Relaxed structures from a DFT study of an adlayer of CN on Si-terminated PtSi(011) (axes b < a < c)

They can include metastable forms and reference structures, such as a clean host or a free molecule. Learned potentials proposed many of the starting structures, and made any amorphous part.

A slab (C19N19Pt48Si48), relaxed in rev-vdW-DF2 with the first 48 atoms held:
134
Lattice="13.2958 0 0 -5.9615 11.8844 0 0 0 25" pbc="T T F"
Si 6.135 1.099 6
Si 12.101 1.52 6
Si 1.321 4.07 6
Si 7.286 4.491 6
Si -3.494 7.041 6
Si 2.472 7.462 6
Si 4.988 10.012 6
Si -2.342 10.433 6
Pt 3.877 0.831 6.859
Pt 8.06 2.352 6.859
Pt -0.938 3.802 6.859
Pt 3.245 5.323 6.859
Pt 7.544 6.773 6.859
Pt -1.569 8.294 6.859
Pt 2.729 9.744 6.859
Pt 6.912 11.265 6.859
Pt 10.164 0.376 7.21
Pt 1.167 1.826 7.21
Pt 5.35 3.347 7.21
Pt 9.648 4.797 7.21
Pt 0.535 6.318 7.21
Pt 4.834 7.768 7.21
Pt -4.279 9.289 7.21
Pt 0.019 10.739 7.21
Si 7.906 0.108 8.069
Si 10.422 2.658 8.069
Si 3.091 3.079 8.069
Si 5.607 5.629 8.069
Si -1.723 6.051 8.069
Si 0.793 8.601 8.069
Si 6.758 9.022 8.069
Si -4.021 11.572 8.069
Si 4.608 0.151 9.099
Si 7.124 2.701 9.099
Si -0.206 3.122 9.099
Si 2.31 5.672 9.099
Si 8.275 6.093 9.099
Si -2.505 8.643 9.099
Si 3.461 9.065 9.099
Si 5.977 11.615 9.099
Pt 0.567 0.984 9.958
Pt 4.866 2.433 9.958
Pt 9.049 3.955 9.958
Pt 0.051 5.405 9.958
Pt 4.234 6.926 9.958
Pt 8.533 8.376 9.958
Pt -0.58 9.897 9.958
Pt 3.719 11.347 9.958
Pt 11.187 1.981 10.225
Pt 2.142 3.435 10.248
Pt 1.566 7.902 10.224
Pt -3.292 10.878 10.219
Pt -2.682 6.398 10.33
Pt 5.794 9.35 10.327
Pt 6.96 0.434 10.418
Pt 6.311 4.92 10.38
Si 2.901 1.293 11.085
Si 8.924 1.693 11.107
Si -1.977 4.259 11.119
Si 6.501 7.231 11.131
Si -0.678 7.605 11.058
Si 4.09 4.614 11.236
Si 1.804 10.172 11.161
Si 7.754 10.589 11.155
Si -0.357 1.209 12.222
Si 8.064 4.288 12.238
Si 0.851 4.553 12.181
Si 9.226 7.605 12.177
Si -1.507 10.144 12.242
Si 4.481 10.514 12.233
Si 5.541 1.679 12.295
Si 3.416 7.117 12.38
Pt 10.53 0.927 12.78
Pt 0.972 6.921 12.905
Pt 1.627 2.325 12.952
Pt -3.868 9.885 12.951
Pt 3.701 0.352 13.065
Pt -1.142 3.382 13.098
Pt 7.366 6.464 13.137
Pt 5.679 3.832 13.216
Pt -1.711 7.892 13.155
Pt 0.48 11.439 13.249
Pt 7.925 2.121 13.264
Pt 3.074 4.933 13.28
Pt 10.139 5.419 13.266
Pt 5.265 8.468 13.272
Pt 2.532 9.449 13.389
Pt 6.785 10.972 13.395
Si -0.746 5.598 14.025
Si 1.515 0.186 14.122
Si 7.592 8.757 14.094
Si 0.253 8.969 14.095
Si 2.791 11.85 14.11
Si 9.557 3.423 14.563
C 2.234 3.438 14.672
C -3.061 6.688 14.86
C 11.147 2.569 15.11
N 6.975 5.531 15.224
C -0.051 11.603 15.155
C 6.103 11.055 15.288
N -1.049 2.219 15.367
C 2.828 9.308 15.38
Si 5.268 3.337 15.535
N 2.28 6.271 15.49
C 6.175 6.337 15.538
N -2.767 7.651 15.479
Si 4.89 7.747 15.63
C 3.348 6.719 15.652
N 9.001 0.258 15.776
N 2.036 3.441 15.834
C -0.598 5.365 15.825
C -0.016 8.739 15.885
C 7.94 8.663 15.886
C 1.482 0.26 15.95
C 9.22 4.133 16.23
N 4.185 2.033 16.306
N -0.299 11.576 16.294
N 6.659 2.712 16.371
N 5.719 11.018 16.39
N 2.929 9.334 16.547
C 9.374 0.694 16.825
C 4.683 4.52 16.839
N -0.571 5.084 16.956
N -0.19 8.418 16.992
N 8.217 8.654 17.019
N 1.556 0.281 17.112
C 3.98 1.409 17.267
C 7.206 2.262 17.329
N 9.196 4.663 17.269
C 5.233 8.264 17.343
N 4.406 5.119 17.798
C 3.867 0.773 18.468
N 5.427 8.402 18.482
N 3.879 0.3 19.535

A slab (C19N19Pt48Si48), relaxed in rev-vdW-DF2 with the first 48 atoms held:
134
Lattice="13.2958 0 0 -5.9615 11.8844 0 0 0 25" pbc="T T F"
Si 6.135 1.099 6
Si 12.101 1.52 6
Si 1.321 4.07 6
Si 7.286 4.491 6
Si -3.494 7.041 6
Si 2.472 7.462 6
Si 4.988 10.012 6
Si -2.342 10.433 6
Pt 3.877 0.831 6.859
Pt 8.06 2.352 6.859
Pt -0.938 3.802 6.859
Pt 3.245 5.323 6.859
Pt 7.544 6.773 6.859
Pt -1.569 8.294 6.859
Pt 2.729 9.744 6.859
Pt 6.912 11.265 6.859
Pt 10.164 0.376 7.21
Pt 1.167 1.826 7.21
Pt 5.35 3.347 7.21
Pt 9.648 4.797 7.21
Pt 0.535 6.318 7.21
Pt 4.834 7.768 7.21
Pt -4.279 9.289 7.21
Pt 0.019 10.739 7.21
Si 7.906 0.108 8.069
Si 10.422 2.658 8.069
Si 3.091 3.079 8.069
Si 5.607 5.629 8.069
Si -1.723 6.051 8.069
Si 0.793 8.601 8.069
Si 6.758 9.022 8.069
Si -4.021 11.572 8.069
Si 4.608 0.151 9.099
Si 7.124 2.701 9.099
Si -0.206 3.122 9.099
Si 2.31 5.672 9.099
Si 8.275 6.093 9.099
Si -2.505 8.643 9.099
Si 3.461 9.065 9.099
Si 5.977 11.615 9.099
Pt 0.567 0.984 9.958
Pt 4.866 2.433 9.958
Pt 9.049 3.955 9.958
Pt 0.051 5.405 9.958
Pt 4.234 6.926 9.958
Pt 8.533 8.376 9.958
Pt -0.58 9.897 9.958
Pt 3.719 11.347 9.958
Pt 1.556 7.944 10.225
Pt 5.831 9.377 10.233
Pt 6.947 0.489 10.318
Pt 2.134 3.422 10.259
Pt 6.311 4.923 10.333
Pt -2.652 6.405 10.252
Pt -3.267 10.855 10.319
Pt 11.129 1.969 10.407
Si 4.045 4.638 11.147
Si -0.695 7.63 11.077
Si 1.644 10.248 11.146
Si 7.804 10.562 11.11
Si 2.896 1.289 11.152
Si 8.877 1.723 11.173
Si 6.607 7.215 11.15
Si -1.83 4.253 11.263
Si -0.502 1.191 12.195
Si 7.974 4.285 12.243
Si 3.202 7.21 12.168
Si 9.19 7.605 12.231
Si 4.368 10.593 12.237
Si 5.477 1.786 12.303
Si 0.648 4.729 12.302
Si -1.423 10.127 12.299
Pt 10.015 5.331 12.843
Pt 5.187 8.361 12.839
Pt 1.42 2.392 12.899
Pt 0.892 7.051 12.877
Pt 5.693 4.052 13.144
Pt -1.838 7.809 13.086
Pt 0.464 11.535 13.095
Pt 3.633 0.515 13.219
Pt 3.005 5.007 13.217
Pt 2.412 9.371 13.179
Pt 6.725 10.731 13.237
Pt 10.625 1.121 13.274
Pt 7.928 2.081 13.324
Pt 7.294 6.489 13.437
Pt -3.765 9.894 13.369
Pt -1.057 3.597 13.711
Si 4.89 6.303 14.048
Si 1.312 0.18 14.071
Si 2.767 11.606 14.066
Si 9.861 3.359 14.18
Si 7.585 8.689 14.356
C 1.098 8.365 14.534
C -1.924 6.814 14.79
C 0.4 2.766 14.892
N 2.044 5.256 15.137
C -2.779 9.636 15.072
C 6.018 10.173 15.097
N 0.112 11.476 15.137
C 11.123 1.113 15.221
C 4.073 1.701 15.266
Si 5.091 3.286 15.303
C 7.271 5.713 15.305
N 0.537 8.426 15.61
C 1.029 5.24 15.704
C 4.376 6.872 15.714
N 2.932 11.211 15.742
N 3.662 0.708 15.754
C 6.68 2.491 15.845
N -1.622 6.22 15.777
N 7.698 1.916 15.859
N 0.956 2.6 15.928
Si -0.757 4.671 15.886
C -4.859 11.873 15.888
C 9.655 3.759 15.957
N -2.084 9.439 16.011
C 8.136 8.413 16.087
N 5.553 9.818 16.113
C 0.016 10.987 16.193
N 7.007 5.187 16.317
N 11.367 1.173 16.362
N 3.861 7.35 16.644
N 4.362 3.998 16.68
Si -0.477 9.294 16.676
C 2.644 10.794 16.815
N 9.649 4.182 17.044
N -4.984 11.51 16.988
N 8.636 8.128 17.1
C -0.868 4.054 17.591
C 3.762 4.304 17.66
C -0.459 8.688 18.365
N -0.828 3.759 18.715
N -0.44 8.274 19.451

A slab (C19N19Pt48Si48), relaxed in rev-vdW-DF2 with the first 48 atoms held:
134
Lattice="13.2958 0 0 -5.9615 11.8844 0 0 0 25" pbc="T T F"
Si 6.135 1.099 6
Si 12.101 1.52 6
Si 1.321 4.07 6
Si 7.286 4.491 6
Si -3.494 7.041 6
Si 2.472 7.462 6
Si 4.988 10.012 6
Si -2.342 10.433 6
Pt 3.877 0.831 6.859
Pt 8.06 2.352 6.859
Pt -0.938 3.802 6.859
Pt 3.245 5.323 6.859
Pt 7.544 6.773 6.859
Pt -1.569 8.294 6.859
Pt 2.729 9.744 6.859
Pt 6.912 11.265 6.859
Pt 10.164 0.376 7.21
Pt 1.167 1.826 7.21
Pt 5.35 3.347 7.21
Pt 9.648 4.797 7.21
Pt 0.535 6.318 7.21
Pt 4.834 7.768 7.21
Pt -4.279 9.289 7.21
Pt 0.019 10.739 7.21
Si 7.906 0.108 8.069
Si 10.422 2.658 8.069
Si 3.091 3.079 8.069
Si 5.607 5.629 8.069
Si -1.723 6.051 8.069
Si 0.793 8.601 8.069
Si 6.758 9.022 8.069
Si -4.021 11.572 8.069
Si 4.608 0.151 9.099
Si 7.124 2.701 9.099
Si -0.206 3.122 9.099
Si 2.31 5.672 9.099
Si 8.275 6.093 9.099
Si -2.505 8.643 9.099
Si 3.461 9.065 9.099
Si 5.977 11.615 9.099
Pt 0.567 0.984 9.958
Pt 4.866 2.433 9.958
Pt 9.049 3.955 9.958
Pt 0.051 5.405 9.958
Pt 4.234 6.926 9.958
Pt 8.533 8.376 9.958
Pt -0.58 9.897 9.958
Pt 3.719 11.347 9.958
Pt 11.183 1.985 10.22
Pt 2.135 3.428 10.237
Pt -3.295 10.883 10.229
Pt -2.677 6.408 10.342
Pt 1.561 7.885 10.333
Pt 5.787 9.353 10.325
Pt 6.959 0.431 10.411
Pt 6.335 4.922 10.371
Si 2.884 1.299 11.096
Si 8.912 1.701 11.115
Si -1.987 4.262 11.112
Si 4.112 4.611 11.148
Si 6.511 7.241 11.119
Si -0.662 7.601 11.087
Si 1.81 10.176 11.19
Si 7.747 10.593 11.166
Si -0.367 1.223 12.224
Si 8.05 4.307 12.241
Si 0.801 4.6 12.168
Si 9.216 7.63 12.184
Si -1.528 10.164 12.244
Si 4.477 10.543 12.228
Si 5.51 1.705 12.296
Si 3.45 7.104 12.311
Pt 10.529 0.961 12.774
Pt 1.598 2.346 12.963
Pt -3.887 9.898 12.976
Pt 3.672 0.371 13.082
Pt -1.166 3.413 13.105
Pt 7.336 6.497 13.141
Pt 5.669 3.858 13.205
Pt 3.053 4.866 13.163
Pt 1.083 6.973 13.242
Pt -1.692 7.876 13.163
Pt 7.905 2.15 13.276
Pt 10.082 5.443 13.277
Pt 5.203 8.485 13.289
Pt 0.452 11.5 13.258
Pt 6.756 10.98 13.4
Pt 2.533 9.597 13.454
Si -0.836 5.618 14.043
Si 8.769 0.037 14.138
Si 1.482 0.211 14.13
Si 7.548 8.771 14.115
Si 0.194 9.101 14.108
Si 9.486 3.463 14.611
C 2.168 3.544 14.657
C -3.122 6.735 14.855
C 2.23 6.658 14.885
C 11.097 2.641 15.135
N 6.822 5.656 15.201
C 0.064 11.77 15.184
C 6.035 11.062 15.279
N -1.094 2.294 15.376
Si 5.177 3.417 15.518
N -2.851 7.716 15.455
C 2.759 9.502 15.466
C 5.952 6.363 15.559
N 3.177 6.868 15.557
Si 4.698 7.793 15.635
N 1.905 3.647 15.802
C 9.047 0.464 15.893
C -0.661 5.449 15.852
C 7.842 8.661 15.916
C -0.153 8.943 15.895
C 1.396 0.327 15.955
N 4.103 2.059 16.217
C 9.149 4.241 16.246
N -0.071 11.808 16.342
N 5.614 11.005 16.367
N 6.539 2.918 16.466
N 2.773 9.532 16.637
C 4.444 4.587 16.761
N 9.288 1.038 16.881
N -0.557 5.301 17.003
N -0.394 8.671 17.002
N 1.42 0.394 17.118
N 8.061 8.618 17.061
C 3.92 1.411 17.168
N 9.123 4.84 17.245
C 5.015 8.261 17.364
C 7.058 2.582 17.486
N 4.082 5.18 17.696
C 3.833 0.729 18.346
N 5.227 8.385 18.502
N 3.862 0.207 19.39

A slab (C19N19Pt48Si48), relaxed in rev-vdW-DF2 with the first 48 atoms held:
134
Lattice="13.2958 0 0 -5.9615 11.8844 0 0 0 25" pbc="T T F"
Si 6.135 1.099 6
Si 12.101 1.52 6
Si 1.321 4.07 6
Si 7.286 4.491 6
Si -3.494 7.041 6
Si 2.472 7.462 6
Si 4.988 10.012 6
Si -2.342 10.433 6
Pt 3.877 0.831 6.859
Pt 8.06 2.352 6.859
Pt -0.938 3.802 6.859
Pt 3.245 5.323 6.859
Pt 7.544 6.773 6.859
Pt -1.569 8.294 6.859
Pt 2.729 9.744 6.859
Pt 6.912 11.265 6.859
Pt 10.164 0.376 7.21
Pt 1.167 1.826 7.21
Pt 5.35 3.347 7.21
Pt 9.648 4.797 7.21
Pt 0.535 6.318 7.21
Pt 4.834 7.768 7.21
Pt -4.279 9.289 7.21
Pt 0.019 10.739 7.21
Si 7.906 0.108 8.069
Si 10.422 2.658 8.069
Si 3.091 3.079 8.069
Si 5.607 5.629 8.069
Si -1.723 6.051 8.069
Si 0.793 8.601 8.069
Si 6.758 9.022 8.069
Si -4.021 11.572 8.069
Si 4.608 0.151 9.099
Si 7.124 2.701 9.099
Si -0.206 3.122 9.099
Si 2.31 5.672 9.099
Si 8.275 6.093 9.099
Si -2.505 8.643 9.099
Si 3.461 9.065 9.099
Si 5.977 11.615 9.099
Pt 0.567 0.984 9.958
Pt 4.866 2.433 9.958
Pt 9.049 3.955 9.958
Pt 0.051 5.405 9.958
Pt 4.234 6.926 9.958
Pt 8.533 8.376 9.958
Pt -0.58 9.897 9.958
Pt 3.719 11.347 9.958
Pt 6.362 4.95 10.232
Pt -2.647 6.406 10.232
Pt 1.55 7.903 10.24
Pt 6.96 0.469 10.311
Pt 11.172 1.969 10.313
Pt 2.149 3.404 10.253
Pt 5.785 9.371 10.326
Pt -3.295 10.912 10.266
Si 4.094 4.645 11.133
Si 6.504 7.244 11.107
Si -0.685 7.6 11.126
Si 1.756 10.187 11.065
Si 2.924 1.271 11.178
Si 8.944 1.67 11.229
Si -2.013 4.247 11.209
Si 7.74 10.624 11.184
Si 0.704 4.553 12.238
Si 9.286 7.587 12.228
Si -1.592 10.134 12.183
Si -0.32 1.222 12.264
Si 5.56 1.553 12.253
Si 3.301 7.14 12.254
Si 4.515 10.536 12.256
Si 8.234 4.108 12.414
Pt 1.733 2.471 12.919
Pt 5.775 3.906 12.888
Pt 0.872 6.802 12.876
Pt -3.893 9.851 12.897
Pt 10.547 0.857 13.04
Pt 10.096 5.495 13
Pt 0.415 11.213 13.014
Pt 7.351 6.321 13.097
Pt 2.542 9.32 13.077
Pt -1.736 7.959 13.248
Pt 5.348 8.368 13.24
Pt 3.677 0.399 13.33
Pt 7.785 1.895 13.368
Pt -1.171 3.588 13.405
Pt 3.147 4.986 13.4
Pt 6.822 10.964 13.392
Si 7.656 8.67 14.029
Si 2.681 11.583 14.045
Si 3.941 2.736 14.077
Si -1.047 5.867 14.214
Si 5.193 6.002 14.153
Si -0.266 9.43 14.498
N 10.714 2.307 14.7
C 0.157 2.893 14.767
C 1.281 8.558 15.094
C -3.086 11.806 15.09
N 5.023 8.901 15.222
N 1.033 2.338 15.324
C 7.535 2.273 15.298
C 2.489 5.066 15.308
C 6.796 11.377 15.327
N 2.302 8.048 15.39
C 10.486 2.547 15.838
C 8.082 8.457 15.791
C 4.275 2.587 15.876
N 5.431 5.935 15.854
C 2.684 11.387 15.868
C -0.807 5.95 16.022
C -0.943 9.904 16.137
N -3.578 11.81 16.16
N 7.652 2.525 16.44
N 2.155 5.08 16.426
N 9.399 5.629 16.365
C 4.955 9.141 16.38
N 7.082 11.663 16.439
N 8.476 8.384 16.886
N 4.553 2.363 16.985
C 5.83 5.72 16.952
N 2.526 11.341 17.023
C 9.079 4.772 17.081
N -0.768 6.151 17.171
N -1.347 10.172 17.196
Si 1.167 0.121 17.394
Si 8.442 3.229 17.844
C 1.098 1.774 18.12
C 9.698 2.149 18.593
N -4.583 10.873 18.623
N 0.989 2.784 18.684
N 7.254 3.524 19.017
N 10.497 1.499 19.131
C -4.42 10.173 19.571
C 6.456 3.672 19.885
